Relaxed structures: Cs2MgSnS4

In Cs2MgSnS4, a fraction x of the Cs atoms was replaced by K. Every composition used one cell of 8 atoms with 2 of these sites, and the atoms and the lattice relaxed.

Cs2MgSnS4 (I-42m), relaxed in r2SCAN (VASP):
{"group": "I-42m", "cell": {"a": 8.411, "c": 6.838}, "sites": [["Cs", "4c", 0, 0.5, 0], ["Mg", "2a", 0, 0, 0], ["S", "8i", 0.1502, 0.1502, 0.7397], ["Sn", "2b", 0, 0, 0.5]]}

Cs2MgSnS4 (I-42m), relaxed in GAM (VASP):
{"group": "I-42m", "cell": {"a": 8.6, "c": 6.909}, "sites": [["Cs", "4c", 0, 0.5, 0], ["Mg", "2a", 0, 0, 0], ["S", "8i", 0.146, 0.146, 0.7388], ["Sn", "2b", 0, 0, 0.5]]}

Cs2MgSnS4 (I-42m), relaxed in r2SCAN+rVV10 (VASP):
{"group": "I-42m", "cell": {"a": 8.303, "c": 6.808}, "sites": [["Cs", "4c", 0, 0.5, 0], ["Mg", "2a", 0, 0, 0], ["S", "8i", 0.1523, 0.1523, 0.7402], ["Sn", "2b", 0, 0, 0.5]]}

Cs2MgSnS4 (I-42m), relaxed in PBE0-1/3 (VASP):
{"group": "I-42m", "cell": {"a": 8.412, "c": 6.815}, "sites": [["Cs", "4c", 0, 0.5, 0], ["Mg", "2a", 0, 0, 0], ["S", "8i", 0.149, 0.149, 0.7382], ["Sn", "2b", 0, 0, 0.5]]}

CsKMgSnS4 (I222), relaxed in PBEsol (VASP):
{"group": "I222", "cell": {"a": 6.659, "b": 8.003, "c": 8.075}, "sites": [["Cs", "2d", 0, 0.5, 0], ["K", "2c", 0, 0, 0.5], ["Mg", "2a", 0, 0, 0], ["S", "8k", 0.24, 0.3379, 0.6569], ["Sn", "2b", 0, 0.5, 0.5]]}

CsKMgSnS4 (I222), relaxed in GAM (VASP):
{"group": "I222", "cell": {"a": 6.758, "b": 8.293, "c": 8.426}, "sites": [["Cs", "2d", 0, 0.5, 0], ["K", "2c", 0, 0, 0.5], ["Mg", "2a", 0, 0, 0], ["S", "8k", 0.2392, 0.3453, 0.6487], ["Sn", "2b", 0, 0.5, 0.5]]}

CsKMgSnS4 (I222), relaxed in r2SCAN+rVV10 (VASP):
{"group": "I222", "cell": {"a": 6.653, "b": 8.051, "c": 8.114}, "sites": [["Cs", "2d", 0, 0.5, 0], ["K", "2c", 0, 0, 0.5], ["Mg", "2a", 0, 0, 0], ["S", "8k", 0.2405, 0.3393, 0.6558], ["Sn", "2b", 0, 0.5, 0.5]]}

CsKMgSnS4 (I222), relaxed in PBE0-1/3 (VASP):
{"group": "I222", "cell": {"a": 6.677, "b": 8.134, "c": 8.233}, "sites": [["Cs", "2d", 0, 0.5, 0], ["K", "2c", 0, 0, 0.5], ["Mg", "2a", 0, 0, 0], ["S", "8k", 0.2386, 0.3426, 0.652], ["Sn", "2b", 0, 0.5, 0.5]]}

CsKMgSnS4 (I222), relaxed in HSE06 (VASP):
{"group": "I222", "cell": {"a": 6.699, "b": 8.168, "c": 8.27}, "sites": [["Cs", "2d", 0, 0.5, 0], ["K", "2c", 0, 0, 0.5], ["Mg", "2a", 0, 0, 0], ["S", "8k", 0.239, 0.3427, 0.6519], ["Sn", "2b", 0, 0.5, 0.5]]}

K2MgSnS4 (I-42m), relaxed in PBEsol (VASP):
{"group": "I-42m", "cell": {"a": 7.699, "c": 6.556}, "sites": [["K", "4c", 0, 0.5, 0], ["Mg", "2a", 0, 0, 0], ["S", "8i", 0.168, 0.168, 0.7407], ["Sn", "2b", 0, 0, 0.5]]}

K2MgSnS4 (I-42m), relaxed in GAM (VASP):
{"group": "I-42m", "cell": {"a": 7.978, "c": 6.657}, "sites": [["K", "4c", 0, 0.5, 0], ["Mg", "2a", 0, 0, 0], ["S", "8i", 0.1599, 0.1599, 0.74], ["Sn", "2b", 0, 0, 0.5]]}

K2MgSnS4 (I-42m), relaxed in r2SCAN+rVV10 (VASP):
{"group": "I-42m", "cell": {"a": 7.721, "c": 6.55}, "sites": [["K", "4c", 0, 0.5, 0], ["Mg", "2a", 0, 0, 0], ["S", "8i", 0.1669, 0.1669, 0.7412], ["Sn", "2b", 0, 0, 0.5]]}

K2MgSnS4 (I-42m), relaxed in PBE0-1/3 (VASP):
{"group": "I-42m", "cell": {"a": 7.827, "c": 6.576}, "sites": [["K", "4c", 0, 0.5, 0], ["Mg", "2a", 0, 0, 0], ["S", "8i", 0.163, 0.163, 0.7393], ["Sn", "2b", 0, 0, 0.5]]}

K2MgSnS4 (I-42m), relaxed in HSE06 (VASP):
{"group": "I-42m", "cell": {"a": 7.864, "c": 6.599}, "sites": [["K", "4c", 0, 0.5, 0], ["Mg", "2a", 0, 0, 0], ["S", "8i", 0.1628, 0.1628, 0.7397], ["Sn", "2b", 0, 0, 0.5]]}
